Relaxed structures: amorphous Zn35In26Si26Hf13 oxide

A learned potential made each cell by melting and quenching, and DFT then relaxed it at 0 K.

A cell of the glass, with its volume free (Hf5In10O59Si10Zn14), relaxed in r2SCAN+rVV10:
98
Lattice="10.6109 0 0 0 10.6109 0 0 0 10.6109" pbc="T T T"
O 3.276 10.289 0.144
O 2.829 2.136 0.234
Zn 4.401 6.371 0.18
O 10.431 1.269 0.42
O 7.747 7.659 0.608
O 7.955 2.512 0.672
Zn 2.568 4.001 0.673
O 8.029 10.444 0.712
O 0.314 7.104 0.814
O 5.307 1.41 0.944
O 0.588 4.082 0.853
Si 3.711 1.011 1.031
O 8.775 5.129 1.128
Si 1.909 7.229 1.241
Zn 6.819 9.092 1.508
Si 8.157 3.746 1.696
O 2.482 5.749 1.743
O 5.039 7.068 1.887
Hf 9.201 0.954 1.962
In 9.16 7.04 2.054
Si 0.27 3.879 2.433
O 2.32 8.252 2.41
O 5.353 9.724 2.477
O 3.392 0.958 2.626
O 9.464 3.045 2.567
O 6.941 3.932 2.686
In 5.701 1.078 3.01
In 5.789 5.599 3.014
O 0.078 0.279 3.129
O 4.28 4.03 3.095
O 8.102 8.88 3.121
O 1.534 3.211 3.157
O 10.596 5.236 3.325
Hf 4.102 8.418 3.346
O 7.727 1.121 3.446
Zn 1.767 1.245 3.711
In 2.556 5.165 3.822
O 7.679 6.444 3.76
O 10.236 7.614 3.792
Si 7.467 8.006 4.368
O 3.981 6.617 4.452
Si 4.734 3.559 4.608
Si 10.584 6.272 4.647
O 5.891 8.087 4.642
In 9.845 9.594 4.595
O 5.397 2.12 4.754
O 3.38 9.405 4.927
O 5.687 4.775 5.117
O 1.489 6.397 5.178
O 3.294 3.688 5.372
Zn 7.688 5.043 5.354
In 7.643 1.555 5.604
O 8.297 8.451 5.688
O 9.501 0.676 5.813
O 2.058 1.423 5.763
O 9.547 5.793 5.786
Zn 2.194 8.161 5.882
O 0.859 3.791 6.129
O 0.52 9.05 6.149
Hf 5.124 6.77 6.286
Zn 4.404 10.316 6.256
O 6.253 0.272 6.365
Si 2.165 2.948 6.354
O 7.985 3.441 6.403
O 6.948 6.247 6.789
Zn 9.84 3.965 6.941
In 0.571 0.274 7.011
Zn 8.669 7.167 7.204
O 5.119 8.525 7.286
O 3.925 5.715 7.48
Zn 6.821 9.641 7.638
O 2.964 3.275 7.824
O 2.676 8.28 7.795
O 3.498 0.257 8.01
Zn 7.206 4.201 8.302
O 0.772 1.754 8.366
Zn 4.381 1.892 8.351
Si 3.049 4.841 8.511
O 9.868 6.782 8.666
O 7.791 8.385 8.738
O 8.347 0.743 8.779
O 6.043 2.662 8.807
O 9.21 3.844 8.783
In 1.084 7.625 8.841
O 1.554 5.375 8.858
Hf 4.075 9.105 9.066
O 0.339 9.615 9.183
Zn 9.681 2.069 9.327
O 5.733 10.329 9.348
O 7.165 5.725 9.473
Zn 9.066 9.701 9.651
Si 7.055 7.28 9.761
O 5.462 7.716 9.845
O 3.842 4.72 9.949
In 1.49 0.631 9.969
Hf 6.812 1.226 9.997
In 10.152 5.228 9.997
O 2.691 7.606 10.435

A cell of the glass, with its volume free (Hf5In10O58Si10Zn13), relaxed in r2SCAN+rVV10:
96
Lattice="10.7075 0 0 0 10.7075 0 0 0 10.7075" pbc="T T T"
O 9.48 9.343 0.014
O 4.4 0.753 0.164
Zn 8.006 1.261 0.275
O 9.988 1.49 0.471
O 2.024 2.212 0.479
In 0.433 10.338 0.804
O 1.087 6.775 1.039
O 6.811 10.566 1.013
Zn 3.75 9.771 1.147
In 4.02 2.731 1.21
O 8.657 5.661 1.447
In 7.853 8.763 1.384
O 0.128 3.864 1.514
Zn 2.921 6.194 1.532
O 6.214 7.409 1.455
O 5.294 4.21 1.878
O 2.084 9.972 1.98
O 7.774 2.27 2.105
In 7.269 4.282 2.148
O 2.749 4.336 2.316
Zn 10.328 6.439 2.412
In 9.831 2.103 2.597
O 9.588 8.229 2.59
Si 1.244 3.933 2.722
O 10.281 0.065 2.804
O 4.28 1.418 2.812
Zn 6.104 0.286 2.856
Si 5.417 7.596 2.883
Zn 2.307 0.876 2.971
O 4.107 6.646 3.026
O 4.894 9.17 2.993
O 1.186 2.429 3.357
O 7.839 9.907 3.386
Si 9.412 9.578 3.536
Zn 4.57 4.749 3.657
O 0.58 5.125 3.668
O 6.564 7.221 3.925
O 6.763 4.377 4.2
O 9.28 3.219 4.295
Zn 3.888 9.372 4.647
O 2.807 0.204 4.823
Zn 4.129 1.717 4.761
O 5.989 0.993 4.88
In 7.436 2.511 4.858
O 9.14 6.472 4.953
O 10.066 9.457 5.011
O 3.963 3.549 5.253
Hf 7.182 6.08 5.402
Hf 10.268 4.724 5.463
Zn 1.118 10.313 5.509
O 5.183 5.696 5.788
O 4.16 8.184 6.074
O 0.538 3.209 6.276
In 10.069 7.814 6.336
Si 4.415 4.503 6.505
O 0.585 6.095 6.544
O 1.354 8.685 6.619
O 8.446 4.623 6.697
O 6.919 7.6 6.663
Zn 6.282 0.521 6.807
O 7.652 1.904 6.845
O 0.755 0.602 7.088
Si 5.452 8.134 7.11
In 2.469 7.034 7.197
Si 0.623 2.141 7.449
O 3.176 5.059 7.406
O 5.495 3.768 7.53
O 5.702 9.652 7.664
O 9.543 8.905 8.079
O 4.83 1.31 8.218
Hf 8.257 3.267 8.164
O 4.839 7.176 8.268
Zn 0.798 9.456 8.334
O 10.028 2.38 8.452
O 1.741 2.572 8.576
Si 5.341 2.747 8.806
O 1.497 7.436 9.092
O 7.896 0.128 9.178
Zn 3.064 4.797 9.341
Si 8.586 9.342 9.32
In 2.927 1.126 9.481
O 6.809 2.652 9.494
O 4.208 3.292 9.813
O 7.315 8.404 9.807
In 5.839 10.316 9.758
O 1.545 10.362 9.764
O 1.171 4.923 9.852
O 9.14 4.055 10.008
O 7.149 5.696 9.954
O 9.809 6.577 9.995
Si 0.742 6.491 10.156
Hf 5.519 7.011 10.163
Hf 0.386 3.039 10.301
Si 8.654 5.54 10.494
O 4.611 8.788 10.49
O 3.925 5.974 10.622

A cell of the glass, with its volume free (Hf5In10O59Si10Zn14), relaxed in r2SCAN+rVV10:
98
Lattice="10.6104 0 0 0 10.6104 0 0 0 10.6104" pbc="T T T"
Zn 2.881 2.397 0.231
O 0.031 5.55 0.361
Zn 1.301 7.041 0.421
O 1.001 0.487 0.665
Hf 9.882 1.703 0.687
Hf 6.654 3.258 0.699
O 8.072 8.868 0.682
O 4.766 2.549 0.78
O 10.561 8.468 0.776
O 1.031 2.888 0.95
O 2.615 9.288 0.88
O 7.616 1.444 1.136
O 8.993 3.595 1.224
O 5.25 10.165 1.201
O 2.894 6.821 1.437
Si 9.752 5.016 1.609
Hf 4.35 8.352 1.561
Zn 4.104 5.314 1.782
Zn 4.491 1.077 2.163
O 8.655 6.089 2.184
Zn 8.968 7.991 2.236
O 9.771 0.49 2.361
O 6.203 4.104 2.416
In 0.889 9.801 2.386
O 5.295 6.713 2.517
In 1.384 3.111 2.912
O 0.202 4.877 2.883
Zn 6.948 5.775 3.006
In 7.815 0.448 3.1
O 2.76 1.401 3.096
O 3.193 4.19 3.056
O 10.584 8.138 3.527
O 4.221 9.007 3.475
O 7.76 8.875 3.575
O 5.858 1.083 3.651
Zn 5.992 3.052 4.036
Zn 4.65 7.295 4.262
In 0.575 6.347 4.379
O 1.195 10.282 4.438
O 7.819 2.969 4.544
Si 3.448 4.468 4.64
O 6.798 6.677 4.849
Zn 5.202 10.143 4.755
O 0.673 2.764 4.874
O 5.044 4.665 4.859
O 8.75 0.565 4.973
Si 7.472 8.154 5.021
Hf 2.38 1.122 5.102
O 2.493 5.723 5.079
O 3.198 3.071 5.439
In 10.248 9.42 5.405
O 10.027 5.167 5.638
Si 8.281 1.955 5.669
O 8.855 7.865 5.837
O 3.885 0.209 5.92
O 6.561 9.19 5.883
Si 0.01 3.708 6.062
O 4.421 7.225 6.11
O 0.901 7.621 6.388
O 9.402 2.702 6.644
In 5.79 5.669 6.562
O 7.088 1.503 6.771
O 1.782 1.238 7.139
Hf 2.741 7.243 7.173
O 9.537 10.196 7.163
O 1.024 3.996 7.291
O 6.652 3.964 7.304
Zn 7.654 10.121 7.306
In 2.838 3.06 7.533
In 9.757 6.817 7.465
O 3.712 5.239 7.679
Si 6.223 2.485 7.825
Zn 3.69 0.154 7.885
O 4.667 2.13 7.905
O 3.561 8.784 8.074
In 0.108 0.7 8.328
O 6.205 6.653 8.378
Zn 8.5 3.581 8.471
O 9.461 5.152 8.508
Zn 5.401 8.458 8.478
O 6.296 10.117 8.646
O 9.228 8.087 8.99
O 2.17 6.543 9.138
O 1.173 9.649 9.104
Si 3.209 5.298 9.243
O 7.004 2.438 9.277
O 10.094 2.442 9.355
Zn 0.356 4.288 9.455
O 2.46 3.89 9.55
O 3.094 0.747 9.728
Si 5.968 6.231 9.949
O 9.297 0.013 10.011
O 4.51 5.376 10.207
Si 9.403 8.971 10.297
Si 2.029 10.267 10.313
O 6.976 5.128 10.505
O 5.564 7.686 10.563
In 6.855 10.444 10.569

A cell of the glass, with its volume free (Hf5In10O58Si10Zn13), relaxed in r2SCAN+rVV10:
96
Lattice="10.5649 0 0 0 10.5649 0 0 0 10.5649" pbc="T T T"
O 6.541 0.76 0.033
O 9.544 8.764 0.359
O 9.333 0.67 0.691
Zn 5.111 4.509 0.692
O 3.051 2.334 0.915
O 9.734 6.197 1.024
Hf 7.701 9.927 0.962
O 8.822 3.33 1.127
In 4.887 1.211 1.222
O 6.043 6.185 1.196
Si 5.144 7.56 1.24
O 3.271 4.916 1.463
O 6.12 8.798 1.518
O 5.725 3.052 1.664
O 0.883 3.699 1.698
Hf 0.292 9.895 1.657
Zn 10.288 2.061 1.755
O 1.864 8.695 1.759
Si 2.487 3.527 1.856
Zn 7.414 2.704 2.526
O 6.937 0.642 2.584
In 9.824 4.695 2.592
O 4.253 7.408 2.621
O 1.039 0.788 2.699
O 8.977 9.308 2.659
Zn 6.97 6.067 2.828
O 4.164 0.337 2.959
Zn 3.35 5.805 3.12
In 3.191 9.056 3.34
O 2.793 3.331 3.468
O 7.883 4.574 3.451
O 9.538 2.439 3.598
Zn 2.522 1.339 3.944
O 7.254 7.508 4.022
Si 8.454 8.657 4.024
Hf 5.87 0.466 4.3
O 0.164 5.406 4.385
O 6.474 2.42 4.716
O 9.707 7.883 4.724
O 4.875 9.194 4.826
Si 10.12 1.666 4.923
O 2.844 5.885 4.932
O 7.527 9.71 4.884
O 2.14 9.447 5.063
O 9.963 0.058 5.164
O 1.109 2.041 5.234
In 1.7 4.021 5.235
O 3.973 1.188 5.366
In 7.95 3.896 5.483
Si 10.01 6.429 5.504
O 5.24 6.393 5.916
Hf 6.21 8.135 5.856
O 9.096 2.268 6.092
O 8.697 5.719 6.076
Si 3.806 5.728 6.254
In 5.249 2.484 6.436
O 6.175 0.354 6.528
O 3.738 4.081 6.48
In 0.606 9.185 6.466
In 3.595 10.03 6.51
O 0.469 7.039 6.618
In 8.367 0.294 6.732
O 6.512 4.106 7.092
O 0.752 4.22 7.051
O 7.774 8.296 7.119
O 3.19 6.357 7.632
O 5.096 8.858 7.626
O 9.837 9.89 7.849
O 2.223 9.482 7.934
Zn 1.192 6.163 8.201
O 4.688 1.768 8.319
O 7.616 1.064 8.503
Si 0.617 3.429 8.478
Zn 3.69 3.525 8.525
Si 6.516 4.809 8.561
O 6.576 6.491 8.55
Zn 4.631 7.21 8.644
Si 7.715 7.745 8.634
Hf 5.841 0.114 8.733
O 2.05 2.662 8.716
O 10.046 2.372 8.931
O 9.023 6.956 9.181
Zn 10.209 0.443 9.309
O 5.032 4.637 9.272
O 0.47 4.75 9.435
O 7.656 4.185 9.47
O 7.155 8.948 9.582
O 0.986 7.416 9.798
Zn 2.564 1.242 9.884
Zn 8.13 2.258 9.953
In 2.501 8.915 10.03
O 4.059 10.496 10.125
Zn 9.32 4.67 10.291
Si 10.05 7.323 10.429
O 1.177 10.538 10.445
O 4.191 7.621 10.476

A cell of the glass, with its volume free (Hf5In10O59Si10Zn14), relaxed in r2SCAN+rVV10:
98
Lattice="10.6656 0 0 0 10.6656 0 0 0 10.6656" pbc="T T T"
O 6.493 1.112 0.103
Si 2.255 6.363 0.124
O 2.397 7.994 0.252
O 9.296 2.093 0.503
Zn 3.432 3.733 0.503
O 10.411 9.879 0.469
Hf 7.471 2.829 0.554
O 3.691 5.67 0.562
Zn 4.695 1.174 0.696
In 10.597 3.826 0.785
Zn 1.347 0.501 0.872
O 1.101 5.678 1.004
O 7.548 9.317 1.08
Si 6.833 7.894 1.437
O 8.596 4.552 1.52
O 4.99 3.065 1.574
In 3.653 8.903 1.579
O 3.345 0.319 1.701
In 9.102 0.305 1.672
O 5.477 8.241 2.276
O 7.414 6.783 2.445
O 0.418 0.906 2.464
O 7.582 1.887 2.515
Si 8.561 5.676 2.7
O 9.887 6.594 2.844
O 0.46 3.753 2.865
Zn 0.945 5.734 2.955
Si 4.591 3.326 3.147
O 4.051 4.83 3.259
Zn 1.541 2.161 3.392
O 8.917 9.913 3.425
O 3.425 2.308 3.613
Zn 3.804 0.366 3.676
O 3.452 9.047 3.735
O 2.332 6.714 3.793
Zn 9.838 8.178 3.879
Si 6.957 1.955 4.021
O 5.901 3.184 4.075
O 8.285 4.871 4.114
Zn 5.159 8.179 4.198
O 6.112 0.601 4.446
Si 3.416 5.729 4.434
In 9.823 3.349 4.471
Zn 10.27 0.151 4.596
O 0.633 9.185 4.599
Zn 7.474 9.714 4.594
O 0.472 1.815 5.101
O 8.199 2.143 5.067
O 0.01 5.245 5.109
O 4.633 6.538 5.169
O 8.466 7.785 5.313
O 3.444 0.061 5.551
O 2.651 4.795 5.556
Hf 2.25 8.94 5.617
O 6.056 8.972 5.741
In 8.777 5.862 5.978
Si 1.269 5.461 6.136
O 8.816 10.29 6.163
O 1.528 7.054 6.426
Hf 5.146 0.083 6.525
Zn 0.981 1.288 6.932
O 5.967 1.921 6.911
In 8.035 1.247 7.136
In 4.933 6.853 7.211
Hf 8.088 8.633 7.206
O 1.584 10.075 7.185
O 8.178 4.369 7.301
O 0.653 4.769 7.444
O 3.689 8.479 7.354
O 9.91 2.262 7.618
O 9.348 6.985 7.728
O 2.301 2.417 7.858
O 6.835 7.142 7.899
O 6.691 10.156 7.89
O 3.982 0.336 8.187
Si 9.075 3.458 8.346
O 4.726 5.146 8.336
Zn 0.55 6.858 8.255
In 5.852 3.415 8.354
Zn 1.745 4.069 8.827
Si 3.13 1.527 8.901
O 7.798 2.51 8.948
Hf 2.692 9.33 8.934
O 0.717 8.628 9.116
O 8.76 9.338 9.064
O 2.058 6.036 9.22
O 9.616 4.407 9.546
In 8.184 6.166 9.473
O 4.235 2.46 9.69
O 2.194 0.507 9.811
In 6.538 9.82 9.923
Si 10.007 8.774 10.013
O 6.72 4.482 10.13
Zn 5.264 5.826 10.181
O 4.477 9.378 10.22
O 9.529 7.316 10.539
O 1.714 3.143 10.592
O 6.533 7.246 10.624

A cell of the glass, with its volume free (Hf5In10O58Si10Zn13), relaxed in r2SCAN+rVV10:
96
Lattice="10.6874 0 0 0 10.6874 0 0 0 10.6874" pbc="T T T"
O 3.869 1.732 0.15
Si 5.137 7.566 0.209
O 6.192 0.139 0.42
Zn 5.717 2.106 0.408
O 3.66 7.051 0.595
O 8.941 6.311 0.784
Hf 7.151 5.15 0.889
O 7.31 3.114 0.996
O 1.723 3.604 1.033
Hf 3.185 5.095 1.248
O 1.37 6.193 1.238
In 1.9 8.193 1.398
O 6.095 8.002 1.464
In 10.488 0.527 1.556
In 8.405 8.237 1.56
O 5.338 5.026 1.702
Zn 10.477 5.28 1.701
O 3.365 9.724 1.706
O 10.462 9.135 1.803
Zn 5.655 9.8 2.17
O 10.281 3.647 2.601
Zn 8.452 3.018 2.699
O 9.021 1.187 2.913
O 3.373 3.668 2.899
O 7.793 4.913 2.927
O 7.613 9.686 2.855
O 1.271 1.165 3.047
O 3.589 6.191 3.146
Zn 3.032 0.229 3.222
O 5.005 0.429 3.449
O 8.797 7.29 3.428
Hf 1.338 3.274 3.559
Hf 5.063 4.477 3.599
O 1.52 7.847 3.569
Zn 10.405 8.397 3.745
Si 8.383 0.005 3.841
O 6.087 2.788 4.003
O 1.346 5.216 4.137
Si 7.889 6.096 4.053
Si 2.319 6.5 4.108
O 6.286 6.264 4.347
Si 5.834 1.275 4.571
O 9.674 10.011 4.643
O 7.324 0.642 4.868
O 0.059 2.697 5.107
O 2.438 10.407 5.062
In 0.544 0.676 5.209
O 2.726 2.658 5.386
O 8.681 5.753 5.412
O 4.325 4.72 5.483
O 2.919 6.959 5.561
Zn 2.994 8.847 5.919
O 5.091 1.171 6.003
In 5.139 6.609 6.079
O 5.036 8.671 6.167
Si 3.248 3.853 6.343
Zn 3.09 0.941 6.562
O 1.947 4.673 6.887
Si 8.328 5.703 6.989
In 0.289 3.245 7.135
O 6.747 5.301 7.103
O 1.201 1.112 7.184
O 4.147 3.364 7.649
O 9.517 4.787 7.635
Zn 5.494 1.753 7.736
Zn 2.398 6.411 7.653
O 2.215 8.438 7.691
O 8.522 7.086 7.855
O 4.348 6.221 7.969
In 5.345 9.455 7.96
O 9.499 2.055 8.079
O 4.036 0.352 8.306
Zn 8.652 8.879 8.389
O 10.471 9.467 8.451
O 7.181 10.343 8.543
Zn 0.011 0.701 8.724
Hf 5.549 4.839 8.825
Si 1.086 8.551 8.846
O 6.246 2.714 9.124
O 1.447 3.307 9.062
O 0.679 6.975 9.08
Zn 3.285 2.856 9.412
In 9.648 5.872 9.479
In 8.356 2.75 9.609
O 7.638 4.76 9.618
O 4.868 8.797 9.85
O 4.078 4.484 10.193
O 6.023 6.381 10.201
O 1.745 9.261 10.18
Si 7.49 10.451 10.205
O 8.11 8.946 10.356
In 3.543 10.462 10.39
O 8.694 0.804 10.528
Si 0.784 3.093 10.517
O 10.064 3.946 10.492
O 0.59 1.453 10.599
